Relaxed crystal structures

ZrPt3 (Pm-3m), relaxed in r2SCAN:
{"group": "Pm-3m", "cell": {"a": 4.022}, "sites": [["Zr", "1a", 0, 0, 0], ["Pt", "3c", 0, 0.5, 0.5]]}

ScPt (Pm-3m), relaxed in r2SCAN:
{"group": "Pm-3m", "cell": {"a": 3.285}, "sites": [["Sc", "1a", 0, 0, 0], ["Pt", "1b", 0.5, 0.5, 0.5]]}

PtAl (Pm-3m), relaxed in r2SCAN:
{"group": "Pm-3m", "cell": {"a": 3.066}, "sites": [["Al", "1a", 0, 0, 0], ["Pt", "1b", 0.5, 0.5, 0.5]]}

LuPt (Pm-3m), relaxed in r2SCAN:
{"group": "Pm-3m", "cell": {"a": 3.405}, "sites": [["Lu", "1a", 0, 0, 0], ["Pt", "1b", 0.5, 0.5, 0.5]]}

YPt (Pm-3m), relaxed in r2SCAN:
{"group": "Pm-3m", "cell": {"a": 3.482}, "sites": [["Y", "1a", 0, 0, 0], ["Pt", "1b", 0.5, 0.5, 0.5]]}

PtBe (Pm-3m), relaxed in r2SCAN:
{"group": "Pm-3m", "cell": {"a": 2.83}, "sites": [["Be", "1a", 0, 0, 0], ["Pt", "1b", 0.5, 0.5, 0.5]]}

IrBe (Pm-3m), relaxed in r2SCAN:
{"group": "Pm-3m", "cell": {"a": 2.784}, "sites": [["Be", "1a", 0, 0, 0], ["Ir", "1b", 0.5, 0.5, 0.5]]}

CaPt (Pm-3m), relaxed in r2SCAN:
{"group": "Pm-3m", "cell": {"a": 3.464}, "sites": [["Ca", "1a", 0, 0, 0], ["Pt", "1b", 0.5, 0.5, 0.5]]}

Pt3Pb (Pm-3m), relaxed in r2SCAN:
{"group": "Pm-3m", "cell": {"a": 4.093}, "sites": [["Pb", "1a", 0, 0, 0], ["Pt", "3c", 0, 0.5, 0.5]]}

Pt3Sb (Pm-3m), relaxed in r2SCAN:
{"group": "Pm-3m", "cell": {"a": 4.056}, "sites": [["Sb", "1a", 0, 0, 0], ["Pt", "3c", 0, 0.5, 0.5]]}

CoPt3 (Pm-3m), relaxed in r2SCAN:
{"group": "Pm-3m", "cell": {"a": 3.871}, "sites": [["Co", "1a", 0, 0, 0], ["Pt", "3c", 0, 0.5, 0.5]]}

SrPt (Pm-3m), relaxed in r2SCAN:
{"group": "Pm-3m", "cell": {"a": 3.659}, "sites": [["Sr", "1a", 0, 0, 0], ["Pt", "1b", 0.5, 0.5, 0.5]]}
